Relaxed structures: Ia-3 Sc2O3(100) on F-43m GaN(100)

1 cell of Sc2O3(100) on 10 of GaN(100), with [001] along [02-1]; the film is strained by +2.2% and +2.2% in the plane and −1.9% along its normal. The learned potential PET-MAD placed the film on the substrate, for up to three pairs of terminations. DFT then relaxed up to 6 Å on each side of the interface, with the rest of the substrate held and the rest of the film rigid, and the same atoms of each slab alone.

The interface (Ga90N90O96Sc64), relaxed in r2SCAN+rVV10:
340
Lattice="-3.1795 9.5386 0 -9.5386 -3.1795 0 0 0 53.76" pbc="T T F"
Ga -7.947 -1.59 6.569
Ga -11.127 1.589 6.569
Ga -4.768 1.589 6.569
Ga -7.947 4.769 6.569
Ga -4.768 7.948 6.569
N -9.617 -1.588 7.13
N -6.281 -1.588 7.137
N -9.461 1.591 7.137
N -6.438 1.592 7.13
N -3.102 1.591 7.137
N -9.617 4.771 7.13
N -6.281 4.771 7.137
N -3.258 4.771 7.13
N -6.438 7.951 7.13
N -3.102 7.95 7.137
Ga -9.537 0 8.263
Ga -6.36 0.003 8.263
Ga -3.178 0.001 8.263
Ga -0.001 0.003 8.263
Ga -9.539 3.183 8.263
Ga -6.358 3.18 8.263
Ga -3.18 3.183 8.263
Ga -9.537 6.36 8.263
Ga -6.36 6.362 8.263
Ga -3.178 6.359 8.263
N -7.949 0.005 9.392
N -4.769 -0.003 9.391
N -1.59 0.005 9.392
N -11.128 3.185 9.392
N -7.949 3.177 9.391
N -4.769 3.185 9.392
N -1.589 3.177 9.391
N -11.128 6.356 9.391
N -7.949 6.364 9.392
N -4.769 6.356 9.391
Ga -7.948 -1.589 10.512
Ga -4.769 -1.589 10.513
Ga -7.948 1.591 10.513
Ga -4.769 1.591 10.512
Ga -1.589 1.591 10.513
Ga -11.128 4.77 10.513
Ga -7.948 4.771 10.512
Ga -4.769 4.77 10.513
Ga -1.589 4.771 10.512
Ga -4.769 7.95 10.512
N -9.539 -1.59 11.632
N -6.359 -1.59 11.632
N -9.539 1.59 11.632
N -6.359 1.59 11.632
N -3.18 1.59 11.632
N -9.539 4.769 11.632
N -6.359 4.769 11.632
N -3.18 4.769 11.632
N -6.359 7.949 11.632
N -3.18 7.949 11.632
Ga -9.539 0 12.756
Ga -6.359 0 12.756
Ga -3.18 0 12.756
Ga 0 0 12.756
Ga -9.539 3.18 12.756
Ga -6.359 3.18 12.756
Ga -3.18 3.18 12.756
Ga -9.539 6.359 12.756
Ga -6.359 6.359 12.756
Ga -3.179 6.359 12.756
N -7.949 0 13.88
N -4.769 0 13.88
N -1.59 0 13.88
N -11.128 3.179 13.88
N -7.949 3.179 13.88
N -4.769 3.179 13.88
N -1.59 3.179 13.88
N -11.128 6.359 13.88
N -7.949 6.359 13.88
N -4.769 6.359 13.88
Ga -7.949 -1.59 15.004
Ga -4.769 -1.59 15.004
Ga -7.949 1.59 15.004
Ga -4.769 1.59 15.004
Ga -1.59 1.59 15.004
Ga -11.128 4.769 15.004
Ga -7.949 4.769 15.004
Ga -4.769 4.769 15.004
Ga -1.59 4.769 15.004
Ga -4.769 7.949 15.004
N -9.539 -1.59 16.128
N -6.359 -1.59 16.128
N -9.539 1.59 16.128
N -6.359 1.59 16.128
N -3.18 1.59 16.128
N -9.539 4.769 16.128
N -6.359 4.769 16.128
N -3.18 4.769 16.128
N -6.359 7.949 16.128
N -3.18 7.949 16.128
Ga -9.539 0 17.253
Ga -6.359 0 17.253
Ga -3.18 0 17.253
Ga 0 0 17.253
Ga -9.539 3.18 17.253
Ga -6.359 3.18 17.253
Ga -3.18 3.18 17.253
Ga -9.539 6.359 17.253
Ga -6.359 6.359 17.253
Ga -3.179 6.359 17.253
N -7.949 0 18.377
N -4.769 0 18.377
N -1.59 0 18.377
N -11.128 3.179 18.377
N -7.949 3.179 18.377
N -4.769 3.179 18.377
N -1.59 3.179 18.377
N -11.128 6.359 18.377
N -7.949 6.359 18.377
N -4.769 6.359 18.377
Ga -7.949 -1.59 19.501
Ga -4.769 -1.59 19.501
Ga -7.949 1.59 19.501
Ga -4.769 1.59 19.501
Ga -1.59 1.59 19.501
Ga -11.128 4.769 19.501
Ga -7.949 4.769 19.501
Ga -4.769 4.769 19.501
Ga -1.59 4.769 19.501
Ga -4.769 7.949 19.501
N -9.536 -1.606 20.635
N -6.353 -1.596 20.622
N -9.534 1.587 20.635
N -6.359 1.581 20.625
N -3.19 1.579 20.624
N -9.532 4.765 20.61
N -6.356 4.772 20.605
N -3.188 4.771 20.624
N -6.367 7.938 20.615
N -3.186 7.938 20.614
Ga -3.212 -0.019 21.736
Ga -9.541 3.19 21.742
Ga -6.37 3.188 21.718
Ga -3.217 3.178 21.737
Ga -9.499 6.346 21.733
Ga -6.355 6.348 21.733
Ga -3.202 6.362 21.747
Ga -9.531 -0.013 21.757
Ga -6.338 -0.012 21.75
Ga -3.187 9.509 21.752
N -1.625 -0.089 22.844
N -11.15 3.212 22.845
N -7.934 3.237 22.849
N -1.618 3.154 22.81
N -11.098 6.302 22.827
N -7.908 -0.002 22.882
N -4.78 -0.01 22.913
N -4.823 3.175 22.869
N -4.786 6.331 22.89
N -7.914 6.356 22.872
Ga -7.86 -1.657 23.906
Ga -1.754 1.535 23.897
Ga -11.128 1.593 23.906
Ga -4.794 1.604 24.041
Ga -7.953 1.665 23.963
Ga -4.862 4.737 24.012
Ga -11.039 4.754 24.008
Ga -7.95 4.787 24.033
Ga -7.797 7.931 24.047
Ga -4.887 7.908 24.027
N -9.576 -1.736 24.835
N -9.55 1.664 24.925
N -3.191 4.727 25.033
N -6.271 -1.644 25.074
N -3.235 1.583 25.063
N -9.529 4.749 25.184
N -3.152 7.958 25.176
N -6.433 1.707 25.288
N -6.393 4.802 25.295
N -6.314 7.749 25.284
Ga -9.499 0.004 25.62
Ga -0.26 0.06 26.048
Ga -3.244 6.284 25.979
Ga -9.318 6.321 26.08
Ga -6.783 3.277 26.315
Sc -6.273 -0.061 26.425
Sc -3.254 3.038 26.386
O -8.105 -0.556 26.773
O -1.387 2.979 26.795
Sc -6.276 6.452 26.829
O -4.183 5.989 27.5
O -8.429 6.35 27.722
O -0.439 0.296 27.835
O -7.012 3.872 28.111
Sc -9.577 -0.7 28.165
O -4.172 2.557 28.184
O -5.615 -0.177 28.304
O -8.738 1.218 28.449
O -6.011 7.291 28.733
Sc -8.683 4.931 29.333
O -8.187 -1.492 29.449
Sc -4.545 -1.488 29.386
O -1.537 3.179 29.39
Sc -5.5 3.31 29.428
Sc -7.253 0.243 29.509
Sc -2.814 1.751 29.537
Sc -4.344 6.496 29.47
Sc -12.325 6.391 29.65
Sc -10.131 1.673 29.709
O -10.503 5.598 30.197
O -2.505 5.618 30.332
O -3.404 -0.058 30.366
O -6.519 1.936 30.437
O -5.225 5.046 30.607
O -7.902 6.171 30.635
O -0.988 1.079 30.747
O -9.337 3.352 30.671
O -3.611 7.987 30.743
O -8.892 0.632 30.927
O -3.999 2.611 30.909
O -5.889 -0.854 30.951
Sc -11.267 4.032 31.451
Sc -4.96 0.86 31.581
Sc -1.915 -0.369 31.836
Sc -3.443 4.41 31.822
Sc -9.621 6.91 31.81
Sc -7.997 2.153 31.91
Sc -9.723 -0.731 32.167
Sc -6.545 5.648 32.206
O -7.854 -1.488 32.874
O -2.051 3.252 32.874
O -7.569 3.908 32.874
O -5.514 7.394 32.874
O -3.602 0.314 32.996
O -6.303 1.449 32.996
O -10.574 5.326 32.997
O -2.509 5.976 32.996
O -0.879 0.762 33.372
O -9.025 1.002 33.372
O -4.959 4.701 33.372
O -8.124 6.602 33.372
Sc -7.336 0.087 34.264
Sc -10.85 1.566 34.264
Sc -2.567 1.678 34.264
Sc -6.081 3.155 34.263
Sc -8.927 4.857 34.264
Sc -4.157 6.446 34.263
Sc -11.772 6.559 34.264
Sc -7.003 8.149 34.264
O -5.649 -0.827 35.156
O -4.256 2.592 35.156
O -9.728 3.111 35.156
O -3.355 8.192 35.156
O -8.371 -1.275 35.531
O -1.534 3.039 35.531
O -7.279 4.386 35.531
O -5.806 6.917 35.53
O -3.084 0.102 35.653
O -6.82 1.661 35.653
O -2.8 5.497 35.653
O -10.285 5.805 35.654
Sc -4.952 0.882 36.327
Sc -11.311 4.062 36.327
Sc -6.656 -1.956 36.677
Sc -8.245 2.814 36.677
Sc -3.249 3.72 36.677
Sc -4.838 8.489 36.677
Sc -9.721 -0.707 37.028
Sc -6.542 5.652 37.028
O -1.21 0.728 37.701
O -8.693 1.036 37.701
O -4.674 4.871 37.701
O -8.41 6.431 37.701
O -5.689 -0.383 37.823
O -4.215 2.146 37.824
O -9.96 3.494 37.823
O -3.124 7.808 37.823
O -8.139 -1.659 38.199
O -1.765 3.423 38.199
O -7.238 3.942 38.199
O -5.845 7.361 38.199
Sc -7.337 0.087 39.09
Sc -2.568 1.678 39.091
Sc -10.183 1.79 39.09
Sc -5.413 3.379 39.09
Sc -8.926 4.857 39.091
Sc -12.44 6.334 39.09
Sc -4.156 6.446 39.09
Sc -7.67 7.925 39.091
O -3.369 -0.068 39.983
O -6.535 1.833 39.982
O -2.469 5.531 39.983
O -10.615 5.772 39.982
O -8.985 0.558 40.357
O -0.92 1.207 40.358
O -5.191 5.084 40.358
O -7.893 6.218 40.358
O -5.979 -0.862 40.48
O -3.926 2.626 40.481
O -9.443 3.282 40.48
O -3.64 8.02 40.48
Sc -4.953 0.882 41.129
Sc -11.311 4.061 41.092
Sc -1.87 -0.393 41.502
Sc -8.035 2.157 41.503
Sc -3.506 4.407 41.5
Sc -9.58 6.895 41.5
Sc -6.541 5.651 41.822
Sc -9.721 -0.708 41.933
O -7.535 3.933 42.468
O -10.502 5.291 42.546
O -2.582 6.012 42.546
O -5.55 7.37 42.468
O -3.581 0.29 42.633
O -6.325 1.473 42.634
O -7.845 -1.509 42.716
O -2.06 3.274 42.717
O -0.895 0.812 43.049
O -9.012 0.954 43.047
O -4.965 4.668 42.991
O -8.12 6.635 42.992
Sc -7.216 0.167 43.821
Sc -2.691 1.6 43.818
Sc -10.921 1.837 43.8
Sc -11.701 6.287 43.801
Sc -6.129 3.269 43.906
Sc -6.956 8.035 43.905
Sc -8.915 4.976 44.014
Sc -4.168 6.326 44.013
O -5.497 -0.615 44.631
O -4.409 2.379 44.631
O -9.68 3.164 44.58
O -3.4 8.134 44.581
O -7.325 4.279 45.172
O -2.695 5.522 45.178
O -10.391 5.776 45.177
O -5.759 7.026 45.17
O -2.947 0.31 45.484
O -6.963 1.451 45.484
Sc -4.953 0.881 45.711
Sc -8.4 2.883 46.099
Sc -4.683 8.422 46.093
Sc -11.316 4.06 46.189
O -9.814 3.323 47.25
O -3.278 7.975 47.251
